Relaxed surfaces of Ag2HgGeSeS3 (P1)

Miller indices refer to the conventional cell with roughly a = 5.8 Å, b = 5.8 Å, c = 6.9 Å, alpha = 65.1°, beta = 65.1°, gamma = 90.0°. A slab's termination, or an adsorbate's site, needn't be the most stable one. Unless it was free, the lattice is the bulk crystal's, which may come from another functional.

A (100) slab (4 Ag, 2 Ge, 2 Hg, 6 S and 2 Se atoms), relaxed in RPBE with the first 10 atoms held:
16
Lattice="6.0324 0 0 2.984 6.4653 0 0 0 24.2551" pbc="T T F"
Se 1.738 1.796 5.955
Hg 6.493 3.786 6.997
S 7.43 6.115 7.245
Ge 3.067 1.341 7.862
S 4.361 3.15 8.496
Ag 3.105 5.347 9.042
S 1.688 0.836 9.651
Ag 5.937 2.678 10.485
Se 7.73 4.617 11.27
Hg 3.056 0.167 11.829
S 4.386 2.337 12.647
Ge 3.029 4.092 13.243
S 4.259 5.977 13.809
Ag 6.352 1.932 14.143
Ag 6.111 4.872 14.863
S 2.013 3.493 15.184

A (100) slab (4 Ag, 2 Ge, 2 Hg, 6 S and 2 Se atoms), relaxed in RPBE with the first 10 atoms held:
16
Lattice="6.0324 0 0 2.984 6.4653 0 0 0 24.2551" pbc="T T F"
S 2.023 3.457 6.586
Ag 6.121 4.84 6.9
Ag 6.354 1.908 7.632
S 4.267 5.951 7.946
Ge 3.036 4.073 8.523
S 4.393 2.317 9.136
Hg 3.056 0.167 9.927
Se 7.73 4.617 10.485
Ag 5.937 2.678 11.27
S 1.688 0.836 12.104
Ag 3.046 5.465 12.934
S 4.298 3.203 13.207
Ge 3.026 1.39 13.908
S 7.334 6.158 14.619
Hg 6.35 3.795 14.71
Se 1.72 1.917 15.809

A (100) slab with H added as an adsorbate (4 Ag, 2 Ge, 1 H, 2 Hg, 6 S and 2 Se atoms, net moment 0.8 μB), relaxed in RPBE with the first 10 atoms held:
17
Lattice="6.0324 0 0 2.984 6.4653 0 0 0 24.2551" pbc="T T F"
S 2.023 3.457 6.586
Ag 6.121 4.84 6.9
Ag 6.354 1.908 7.632
S 4.267 5.951 7.946
Ge 3.036 4.073 8.523
S 4.393 2.317 9.136
Hg 3.056 0.167 9.927
Se 7.73 4.617 10.485
Ag 5.937 2.678 11.27
S 1.688 0.836 12.104
Ag 3.143 5.414 12.748
S 4.376 3.165 13.341
Ge 2.909 1.382 14.065
S 7.217 5.833 14.397
Hg 6.055 2.893 15.046
H 7.856 6.22 15.528
Se 1.88 1.952 16.383

A (100) slab with H added as an adsorbate (4 Ag, 2 Ge, 1 H, 2 Hg, 6 S and 2 Se atoms, net moment 1 μB), relaxed in RPBE with the first 10 atoms held:
17
Lattice="6.0324 0 0 2.984 6.4653 0 0 0 24.2551" pbc="T T F"
Se 1.738 1.796 5.955
Hg 6.493 3.786 6.997
S 7.43 6.115 7.245
Ge 3.067 1.341 7.862
S 4.361 3.15 8.496
Ag 3.105 5.347 9.042
S 1.688 0.836 9.651
Ag 5.937 2.678 10.485
Se 7.73 4.617 11.27
Hg 3.056 0.167 11.829
S 4.453 2.308 12.632
Ge 3.014 4.042 13.283
S 4.327 5.931 13.813
Ag 6.02 1.683 14.548
Ag 5.591 4.597 15.388
S 6.732 2.893 16.656
H 5.658 2.556 17.413

A (100) slab with H added as an adsorbate (4 Ag, 2 Ge, 1 H, 2 Hg, 6 S and 2 Se atoms, net moment 0.8 μB), relaxed in RPBE with the first 10 atoms held:
17
Lattice="6.0324 0 0 2.984 6.4653 0 0 0 24.2551" pbc="T T F"
S 2.023 3.457 6.586
Ag 6.121 4.84 6.9
Ag 6.354 1.908 7.632
S 4.267 5.951 7.946
Ge 3.036 4.073 8.523
S 4.393 2.317 9.136
Hg 3.056 0.167 9.927
Se 7.73 4.617 10.485
Ag 5.937 2.678 11.27
S 1.688 0.836 12.104
Ag 3.033 5.476 12.829
S 4.335 3.225 13.275
Ge 3.013 1.366 13.989
S 7.44 6.132 14.693
Hg 6.207 3.934 14.77
H 0.559 1.111 16.009
Se 1.531 2.201 16.284

A (100) slab with H added as an adsorbate (4 Ag, 2 Ge, 1 H, 2 Hg, 6 S and 2 Se atoms, net moment 0.8 μB), relaxed in RPBE with the first 10 atoms held:
17
Lattice="6.0324 0 0 2.984 6.4653 0 0 0 24.2551" pbc="T T F"
Se 1.738 1.796 5.955
Hg 6.493 3.786 6.997
S 7.43 6.115 7.245
Ge 3.067 1.341 7.862
S 4.361 3.15 8.496
Ag 3.105 5.347 9.042
S 1.688 0.836 9.651
Ag 5.937 2.678 10.485
Se 7.73 4.617 11.27
Hg 3.056 0.167 11.829
S 4.28 2.292 12.719
Ge 3.046 4.183 13.37
Ag 6.147 2.204 14.263
S 4.159 6.292 14.807
Ag 6.18 5.096 15.225
S 1.941 3.53 15.299
H 3.398 5.785 15.81
